Relaxed structures: Cmcm BaPdS2(010) on R-3m GaGeTe(0001)

3 cells of BaPdS2(010) on 8 of GaGeTe(0001), with [100] along [10-10]; the film is strained by +3.6% and −3.6% in the plane and +0.2% along its normal. The learned potential PET-MAD placed the film on the substrate, for up to three pairs of terminations. DFT then relaxed up to 6 Å on each side of the interface, with the rest of the substrate held and the rest of the film rigid, and the same atoms of each slab alone.

The interface (30 Ba, 32 Ga, 32 Ge, 30 Pd, 60 S and 32 Te atoms), relaxed in r2SCAN+rVV10:
216
Lattice="0 7.0215 0 -16.2155 0 0 0 0 60.48" pbc="T T F"
Te -16.208 0.002 6.548
Te -12.154 0.002 6.548
Te -8.1 0.002 6.548
Te -4.046 0.002 6.548
Te -14.181 3.513 6.548
Te -10.127 3.513 6.548
Te -6.073 3.513 6.548
Te -2.019 3.513 6.548
Ga -14.182 1.173 7.804
Ga -10.128 1.173 7.804
Ga -6.074 1.173 7.804
Ga -2.021 1.173 7.804
Ga -16.209 4.684 7.804
Ga -12.155 4.684 7.804
Ga -8.101 4.684 7.804
Ga -4.047 4.684 7.804
Ge -14.188 1.17 10.227
Ge -10.134 1.17 10.227
Ge -6.08 1.17 10.227
Ge -2.026 1.17 10.227
Ge -12.161 4.681 10.227
Ge -8.107 4.681 10.227
Ge -4.053 4.681 10.227
Ge 0.001 4.681 10.227
Ge -12.162 2.341 11.039
Ge -8.108 2.341 11.039
Ge -4.054 2.341 11.039
Ge 0 2.341 11.039
Ge -14.188 5.851 11.039
Ge -10.135 5.851 11.039
Ge -6.081 5.851 11.039
Ge -2.027 5.851 11.039
Ga -12.162 2.341 13.464
Ga -8.108 2.341 13.464
Ga -4.054 2.341 13.464
Ga 0 2.341 13.464
Ga -14.188 5.851 13.464
Ga -10.135 5.851 13.464
Ga -6.081 5.851 13.464
Ga -2.027 5.851 13.464
Te -12.162 0 14.724
Te -8.108 0 14.724
Te -4.054 0 14.724
Te 0 0 14.724
Te -14.188 3.511 14.724
Te -10.135 3.511 14.724
Te -6.081 3.511 14.724
Te -2.027 3.511 14.724
Te -12.162 2.341 18.29
Te -8.108 2.341 18.29
Te -4.054 2.341 18.29
Te 0 2.341 18.29
Te -14.188 5.851 18.29
Te -10.135 5.851 18.29
Te -6.081 5.851 18.29
Te -2.027 5.851 18.29
Ga -12.162 0 19.55
Ga -8.108 0 19.55
Ga -4.054 0 19.55
Ga 0 0 19.55
Ga -14.188 3.511 19.55
Ga -10.135 3.511 19.55
Ga -6.081 3.511 19.55
Ga -2.027 3.511 19.55
Ge -12.162 0 21.974
Ge -8.108 0 21.974
Ge -4.054 0 21.974
Ge 0 0 21.974
Ge -14.188 3.511 21.974
Ge -10.135 3.511 21.974
Ge -6.081 3.511 21.974
Ge -2.027 3.511 21.974
Ge -14.185 1.16 22.77
Ge -10.139 1.16 22.769
Ge -6.085 1.158 22.755
Ge -2.023 1.158 22.755
Ge -12.162 4.678 22.796
Ge -8.106 4.679 22.78
Ge -4.054 4.68 22.761
Ge -0.002 4.679 22.779
Ga -14.174 1.123 25.199
Ga -10.152 1.123 25.199
Ga -6.099 1.067 25.173
Ga -2.014 1.064 25.172
Ga -12.165 4.697 25.242
Ga -8.103 4.737 25.213
Ga -0.011 4.739 25.213
Ga -4.056 4.779 25.18
Te -4.055 2.342 26.271
Te -8.098 2.335 26.377
Te -0.016 2.335 26.373
Te -12.163 2.332 26.474
Te -14.199 5.842 26.539
Te -10.132 5.841 26.539
Te -6.077 5.835 26.55
Te -2.037 5.834 26.552
Ba -14.833 2.269 29.712
Ba -9.534 2.269 29.708
Ba -4.078 2.275 29.788
S -12.184 0.389 30.041
S -12.184 4.165 30.039
S -6.774 4.16 30.045
S -1.377 4.161 30.045
S -6.778 0.402 30.054
S -1.373 0.403 30.054
Pd -13.533 5.787 31.113
Pd -10.833 5.787 31.111
Pd -8.129 5.789 31.102
Pd -5.429 5.791 31.12
Pd -2.721 5.791 31.12
Pd -0.022 5.789 31.102
S -14.884 0.408 32.188
S -9.483 0.408 32.186
S -4.075 0.402 32.217
S -14.886 4.143 32.184
S -9.481 4.143 32.183
S -4.075 4.155 32.213
Ba -12.183 2.278 32.748
Ba -6.795 2.28 32.742
Ba -1.356 2.28 32.742
Ba -14.884 5.788 34.871
Ba -9.479 5.788 34.871
Ba -4.074 5.788 34.871
S -12.183 0.639 35.418
S -6.778 0.639 35.418
S -1.372 0.639 35.418
S -12.182 3.914 35.417
S -6.777 3.914 35.417
S -1.372 3.914 35.417
Pd -13.531 2.277 36.477
Pd -10.829 2.276 36.466
Pd -8.125 2.277 36.477
Pd -5.424 2.276 36.466
Pd -2.72 2.277 36.477
Pd -0.018 2.276 36.466
S -14.885 0.639 37.524
S -9.48 0.639 37.524
S -4.075 0.639 37.524
S -14.885 3.914 37.524
S -9.48 3.914 37.524
S -4.075 3.914 37.524
Ba -12.182 5.787 38.071
Ba -6.777 5.787 38.071
Ba -1.371 5.787 38.071
Ba -14.884 2.277 40.216
Ba -9.479 2.277 40.216
Ba -4.074 2.277 40.216
S -12.182 0.404 40.762
S -6.777 0.404 40.762
S -1.372 0.404 40.762
S -12.183 4.15 40.763
S -6.778 4.15 40.763
S -1.372 4.15 40.763
Pd -13.531 5.788 41.822
Pd -10.829 5.787 41.811
Pd -8.125 5.788 41.822
Pd -5.424 5.787 41.811
Pd -2.72 5.788 41.822
Pd -0.018 5.787 41.811
S -14.885 0.404 42.869
S -9.48 0.404 42.869
S -4.075 0.404 42.869
S -14.885 4.15 42.869
S -9.48 4.15 42.869
S -4.075 4.15 42.869
Ba -12.182 2.276 43.416
Ba -6.777 2.276 43.416
Ba -1.371 2.276 43.416
Ba -14.884 5.788 45.561
Ba -9.479 5.788 45.561
Ba -4.074 5.788 45.561
S -12.183 0.639 46.108
S -6.778 0.639 46.108
S -1.372 0.639 46.108
S -12.182 3.914 46.107
S -6.777 3.914 46.107
S -1.372 3.914 46.107
Pd -13.531 2.277 47.167
Pd -10.829 2.276 47.156
Pd -8.125 2.277 47.167
Pd -5.424 2.276 47.156
Pd -2.72 2.277 47.167
Pd -0.018 2.276 47.156
S -14.885 0.639 48.214
S -9.48 0.639 48.214
S -4.075 0.639 48.214
S -14.885 3.914 48.214
S -9.48 3.914 48.214
S -4.075 3.914 48.214
Ba -12.182 5.787 48.761
Ba -6.777 5.787 48.761
Ba -1.371 5.787 48.761
Ba -14.881 2.277 50.892
Ba -9.476 2.277 50.892
Ba -4.071 2.277 50.892
S -12.184 0.412 51.45
S -6.779 0.412 51.45
S -1.373 0.412 51.45
S -12.185 4.152 51.451
S -6.78 4.152 51.451
S -1.375 4.152 51.451
Pd -13.537 5.794 52.555
Pd -10.83 5.793 52.551
Pd -8.132 5.794 52.555
Pd -5.425 5.793 52.551
Pd -2.727 5.794 52.555
Pd -0.02 5.793 52.551
S -14.887 0.418 53.619
S -9.481 0.418 53.619
S -4.076 0.418 53.619
S -14.887 4.15 53.62
S -9.482 4.15 53.62
S -4.077 4.15 53.62
Ba -12.187 2.282 53.905
Ba -6.782 2.282 53.905
Ba -1.376 2.282 53.905

The strained slab of Cmcm BaPdS2(010) alone (30 Ba, 30 Pd and 60 S atoms), relaxed in r2SCAN+rVV10:
120
Lattice="0 7.0215 0 -16.2155 0 0 0 0 38.4" pbc="T T F"
Ba -14.891 2.276 7.111
Ba -9.484 2.271 7.111
Ba -4.08 2.279 7.111
S -12.184 0.407 7.428
S -6.78 0.407 7.428
S -1.374 0.408 7.429
S -12.185 4.147 7.429
S -6.778 4.148 7.428
S -1.374 4.148 7.429
Pd -13.533 5.788 8.489
Pd -10.835 5.787 8.488
Pd -8.128 5.787 8.488
Pd -5.43 5.788 8.487
Pd -2.723 5.789 8.489
Pd -0.025 5.788 8.488
S -14.886 0.408 9.565
S -9.481 0.406 9.565
S -4.077 0.408 9.564
S -14.887 4.146 9.564
S -9.481 4.144 9.563
S -4.077 4.147 9.564
Ba -12.184 2.275 10.124
Ba -6.779 2.275 10.124
Ba -1.374 2.274 10.124
Ba -14.884 5.785 12.255
Ba -9.479 5.785 12.255
Ba -4.074 5.785 12.255
S -12.183 0.636 12.802
S -6.778 0.636 12.802
S -1.372 0.636 12.802
S -12.182 3.911 12.801
S -6.777 3.911 12.801
S -1.372 3.911 12.801
Pd -13.531 2.274 13.861
Pd -10.829 2.273 13.85
Pd -8.125 2.274 13.861
Pd -5.424 2.273 13.85
Pd -2.72 2.274 13.861
Pd -0.018 2.273 13.85
S -14.885 0.636 14.908
S -9.48 0.636 14.908
S -4.075 0.636 14.908
S -14.885 3.911 14.908
S -9.48 3.911 14.908
S -4.075 3.911 14.908
Ba -12.182 5.784 15.455
Ba -6.777 5.784 15.455
Ba -1.371 5.784 15.455
Ba -14.884 2.274 17.6
Ba -9.479 2.274 17.6
Ba -4.074 2.274 17.6
S -12.182 0.4 18.146
S -6.777 0.4 18.146
S -1.372 0.4 18.146
S -12.183 4.147 18.147
S -6.778 4.147 18.147
S -1.372 4.147 18.147
Pd -13.531 5.785 19.206
Pd -10.829 5.783 19.195
Pd -8.125 5.785 19.206
Pd -5.424 5.783 19.195
Pd -2.72 5.785 19.206
Pd -0.018 5.783 19.195
S -14.885 0.4 20.253
S -9.48 0.4 20.253
S -4.075 0.4 20.253
S -14.885 4.147 20.253
S -9.48 4.147 20.253
S -4.075 4.147 20.253
Ba -12.182 2.273 20.8
Ba -6.777 2.273 20.8
Ba -1.371 2.273 20.8
Ba -14.884 5.785 22.945
Ba -9.479 5.785 22.945
Ba -4.074 5.785 22.945
S -12.183 0.636 23.492
S -6.778 0.636 23.492
S -1.372 0.636 23.492
S -12.182 3.911 23.491
S -6.777 3.911 23.491
S -1.372 3.911 23.491
Pd -10.829 2.273 24.54
Pd -5.424 2.273 24.54
Pd -0.018 2.273 24.54
Pd -13.531 2.274 24.551
Pd -8.125 2.274 24.551
Pd -2.72 2.274 24.551
S -14.885 0.636 25.598
S -9.48 0.636 25.598
S -4.075 0.636 25.598
S -14.885 3.911 25.598
S -9.48 3.911 25.598
S -4.075 3.911 25.598
Ba -12.182 5.784 26.145
Ba -6.777 5.784 26.145
Ba -1.371 5.784 26.145
Ba -14.881 2.274 28.276
Ba -9.476 2.274 28.276
Ba -4.071 2.274 28.276
S -12.184 0.409 28.834
S -6.779 0.409 28.834
S -1.373 0.409 28.834
S -12.185 4.149 28.834
S -6.78 4.149 28.834
S -1.375 4.149 28.834
Pd -13.537 5.791 29.939
Pd -10.83 5.79 29.935
Pd -8.132 5.791 29.939
Pd -5.425 5.79 29.935
Pd -2.727 5.791 29.939
Pd -0.02 5.79 29.935
S -14.887 0.415 31.003
S -9.481 0.415 31.003
S -4.076 0.415 31.003
S -14.887 4.147 31.004
S -9.482 4.147 31.004
S -4.077 4.147 31.004
Ba -12.187 2.279 31.289
Ba -6.782 2.279 31.289
Ba -1.376 2.279 31.289
